Relaxed crystal structures

Ag2MgGeTe4 (I-4), relaxed in HSE06+D3:
{"group": "I-4", "cell": {"a": 6.297, "c": 12.218}, "sites": [["Ag", "2a", 0, 0, 0], ["Ag", "2c", 0, 0.5, 0.25], ["Mg", "2b", 0, 0, 0.5], ["Ge", "2d", 0, 0.5, 0.75], ["Te", "8g", 0.2637, 0.2368, 0.3712]]}

AgBeAuGeTe4 (I-4), relaxed in HSE06+D3:
{"group": "I-4", "cell": {"a": 6.107, "c": 11.513}, "sites": [["Au", "2a", 0, 0, 0], ["Ag", "2c", 0, 0.5, 0.25], ["Be", "2b", 0, 0, 0.5], ["Ge", "2d", 0, 0.5, 0.75], ["Te", "8g", 0.2397, 0.2195, 0.3831]]}

BaAgCuSiTe4 (I-4), relaxed in HSE06+D3:
{"group": "I-4", "cell": {"a": 7.327, "c": 8.591}, "sites": [["Ba", "2a", 0, 0, 0], ["Ag", "2c", 0, 0.5, 0.25], ["Si", "2b", 0, 0, 0.5], ["Cu", "2d", 0, 0.5, 0.75], ["Te", "8g", 0.21, 0.1857, 0.3382]]}

Ag2BeSnTe4 (I-4), relaxed in HSE06+D3:
{"group": "I-4", "cell": {"a": 6.245, "c": 11.745}, "sites": [["Ag", "2a", 0, 0, 0], ["Ag", "2c", 0, 0.5, 0.25], ["Be", "2b", 0, 0, 0.5], ["Sn", "2d", 0, 0.5, 0.75], ["Te", "8g", 0.2267, 0.2269, 0.3872]]}

Ag2ZnGeTe4 (Pc), relaxed in HSE06+D3:
{"group": "Pn", "cell": {"a": 7.169, "b": 7.421, "c": 8.746, "beta": 89.91}, "sites": [["Ag", "2a", 0, 0.8323, 0], ["Zn", "2a", -0.0098, 0.8176, 0.5084], ["Ag", "2a", -0.0131, 0.3469, 0.2529], ["Ge", "2a", -0.0131, 0.3242, 0.7523], ["Te", "2a", 0.3784, 0.844, 0.0109], ["Te", "2a", 0.356, 0.8248, 0.4945], ["Te", "2a", 0.3696, 0.349, 0.2498], ["Te", "2a", 0.3459, 0.3106, 0.7586]]}

Ag2ZnGeTe4 (P3m1), relaxed in HSE06+D3:
{"group": "P3m1", "cell": {"a": 4.067, "c": 14.447}, "sites": [["Te", "1a", 0, 0, 0], ["Ge", "1c", "2/3", "1/3", 0.1046], ["Te", "1b", "1/3", "2/3", 0.2191], ["Ag", "1a", 0, 0, 0.3335], ["Te", "1c", "2/3", "1/3", 0.4657], ["Zn", "1b", "1/3", "2/3", 0.5464], ["Te", "1b", "1/3", "2/3", 0.7237], ["Ag", "1a", 0, 0, 0.8148]]}
